Relaxed structures: Sb4O2S2TeSe

A uniaxial stress strained Sb4O2S2TeSe along [010]. Positive strain is tensile. Indices refer to the conventional cell of the ordered crystal (Cm). The atoms and the rest of the lattice relaxed, so that the only stress is the imposed one.

Sb4O2S2TeSe (Cm), -2% uniaxial strain along [010], relaxed in r2SCAN+D3(BJ):
{"group": "Cm", "cell": {"a": 11.555, "b": 4.019, "c": 10.477, "beta": 104.49}, "sites": [["O", "2a", 0.2532, 0, 0.064], ["O", "2a", 0.2557, 0.5, 0.931], ["S", "2a", 0.1715, 0.5, 0.5956], ["S", "2a", 0.3265, 0, 0.4144], ["Sb", "2a", 0.1124, 0, 0.3993], ["Sb", "2a", 0.2106, 0, 0.8636], ["Sb", "2a", 0.297, 0.5, 0.1309], ["Sb", "2a", 0.3851, 0.5, 0.6115], ["Se", "2a", 0.4216, 0, 0.8069], ["Te", "2a", 0.0665, 0.5, 0.1829]]}

Sb4O2S2TeSe (Cm), -2% uniaxial strain along [010], relaxed in rVV10:
{"group": "Cm", "cell": {"a": 11.654, "b": 4.099, "c": 10.638, "beta": 104.61}, "sites": [["O", "2a", 0.247, 0, 0.0633], ["O", "2a", 0.2588, 0.5, 0.9308], ["S", "2a", 0.1713, 0.5, 0.5982], ["S", "2a", 0.3287, 0, 0.4114], ["Sb", "2a", 0.1128, 0, 0.3986], ["Sb", "2a", 0.2125, 0, 0.8622], ["Sb", "2a", 0.2934, 0.5, 0.1315], ["Sb", "2a", 0.3869, 0.5, 0.6129], ["Se", "2a", 0.4299, 0, 0.8095], ["Te", "2a", 0.0587, 0.5, 0.1815]]}

Sb4O2S2TeSe (Cm), -1% uniaxial strain along [010], relaxed in r2SCAN+D3(BJ):
{"group": "Cm", "cell": {"a": 11.545, "b": 4.06, "c": 10.427, "beta": 104.05}, "sites": [["O", "2a", 0.2528, 0.5, 0.9301], ["O", "2a", 0.2561, 0, 0.0646], ["S", "2a", 0.1706, 0.5, 0.5955], ["S", "2a", 0.3275, 0, 0.4145], ["Sb", "2a", 0.1135, 0, 0.3999], ["Sb", "2a", 0.2097, 0, 0.8643], ["Sb", "2a", 0.2978, 0.5, 0.1299], ["Sb", "2a", 0.3841, 0.5, 0.6111], ["Se", "2a", 0.4201, 0, 0.8059], ["Te", "2a", 0.0679, 0.5, 0.1841]]}

Sb4O2S2TeSe (Cm), -1% uniaxial strain along [010], relaxed in rVV10:
{"group": "Cm", "cell": {"a": 11.645, "b": 4.141, "c": 10.591, "beta": 104.28}, "sites": [["O", "2a", 0.2503, 0, 0.0641], ["O", "2a", 0.2555, 0.5, 0.9297], ["S", "2a", 0.1704, 0.5, 0.5979], ["S", "2a", 0.3297, 0, 0.4119], ["Sb", "2a", 0.1138, 0, 0.3991], ["Sb", "2a", 0.2116, 0, 0.8627], ["Sb", "2a", 0.2942, 0.5, 0.1306], ["Sb", "2a", 0.3859, 0.5, 0.6127], ["Se", "2a", 0.4283, 0, 0.8088], ["Te", "2a", 0.0603, 0.5, 0.1825]]}

Sb4O2S2TeSe (Cm), +1% uniaxial strain along [010], relaxed in r2SCAN+D3(BJ):
{"group": "Cm", "cell": {"a": 11.519, "b": 4.142, "c": 10.35, "beta": 103.43}, "sites": [["O", "2a", 0.2482, 0.5, 0.9285], ["O", "2a", 0.2604, 0, 0.0654], ["S", "2a", 0.169, 0.5, 0.5952], ["S", "2a", 0.3293, 0, 0.4152], ["Sb", "2a", 0.1154, 0, 0.401], ["Sb", "2a", 0.2085, 0, 0.8656], ["Sb", "2a", 0.2987, 0.5, 0.1279], ["Sb", "2a", 0.3824, 0.5, 0.6106], ["Se", "2a", 0.418, 0, 0.8041], ["Te", "2a", 0.0701, 0.5, 0.1865]]}

Sb4O2S2TeSe (Cm), +1% uniaxial strain along [010], relaxed in rVV10:
{"group": "Cm", "cell": {"a": 11.614, "b": 4.224, "c": 10.506, "beta": 103.72}, "sites": [["O", "2a", 0.2504, 0.5, 0.9279], ["O", "2a", 0.2552, 0, 0.0653], ["S", "2a", 0.1687, 0.5, 0.5974], ["S", "2a", 0.3315, 0, 0.4126], ["Sb", "2a", 0.1155, 0, 0.4], ["Sb", "2a", 0.2104, 0, 0.8638], ["Sb", "2a", 0.2953, 0.5, 0.1289], ["Sb", "2a", 0.3843, 0.5, 0.6122], ["Se", "2a", 0.4262, 0, 0.8072], ["Te", "2a", 0.0624, 0.5, 0.1846]]}

Sb4O2S2TeSe (Cm), +2% uniaxial strain along [010], relaxed in r2SCAN+D3(BJ):
{"group": "Cm", "cell": {"a": 11.502, "b": 4.183, "c": 10.315, "beta": 103.19}, "sites": [["O", "2a", 0.2464, 0.5, 0.9279], ["O", "2a", 0.2619, 0, 0.0657], ["S", "2a", 0.1682, 0.5, 0.5949], ["S", "2a", 0.3302, 0, 0.4156], ["Sb", "2a", 0.1162, 0, 0.4015], ["Sb", "2a", 0.2081, 0, 0.8662], ["Sb", "2a", 0.299, 0.5, 0.1269], ["Sb", "2a", 0.3817, 0.5, 0.6104], ["Se", "2a", 0.4172, 0, 0.8033], ["Te", "2a", 0.0709, 0.5, 0.1877]]}

Sb4O2S2TeSe (Cm), +2% uniaxial strain along [010], relaxed in rVV10:
{"group": "Cm", "cell": {"a": 11.597, "b": 4.266, "c": 10.469, "beta": 103.51}, "sites": [["O", "2a", 0.2485, 0.5, 0.9272], ["O", "2a", 0.257, 0, 0.0658], ["S", "2a", 0.168, 0.5, 0.5971], ["S", "2a", 0.3324, 0, 0.4131], ["Sb", "2a", 0.1163, 0, 0.4003], ["Sb", "2a", 0.21, 0, 0.8643], ["Sb", "2a", 0.2956, 0.5, 0.1281], ["Sb", "2a", 0.3836, 0.5, 0.6121], ["Se", "2a", 0.4254, 0, 0.8065], ["Te", "2a", 0.0632, 0.5, 0.1856]]}

Sb4O2S2TeSe (Cm), +2% uniaxial strain along [010], other dimensions held, relaxed in r2SCAN+D3(BJ):
{"group": "Cm", "cell": {"a": 11.532, "b": 4.183, "c": 10.388, "beta": 103.73}, "sites": [["O", "2a", 0.2461, 0.5, 0.9281], ["O", "2a", 0.2619, 0, 0.065], ["S", "2a", 0.1679, 0.5, 0.5935], ["S", "2a", 0.3307, 0, 0.4175], ["Sb", "2a", 0.1167, 0, 0.4004], ["Sb", "2a", 0.2081, 0, 0.8661], ["Sb", "2a", 0.2989, 0.5, 0.1263], ["Sb", "2a", 0.3813, 0.5, 0.6117], ["Se", "2a", 0.4166, 0, 0.8042], ["Te", "2a", 0.0718, 0.5, 0.1872]]}

Sb4O2S2TeSe (Cm), +2% uniaxial strain along [010], other dimensions held, relaxed in rVV10:
{"group": "Cm", "cell": {"a": 11.631, "b": 4.266, "c": 10.547, "beta": 103.99}, "sites": [["O", "2a", 0.248, 0.5, 0.9274], ["O", "2a", 0.2571, 0, 0.0649], ["S", "2a", 0.1676, 0.5, 0.5958], ["S", "2a", 0.3329, 0, 0.4149], ["Sb", "2a", 0.1169, 0, 0.3994], ["Sb", "2a", 0.21, 0, 0.8644], ["Sb", "2a", 0.2955, 0.5, 0.1273], ["Sb", "2a", 0.3831, 0.5, 0.6133], ["Se", "2a", 0.4246, 0, 0.8072], ["Te", "2a", 0.0642, 0.5, 0.1853]]}
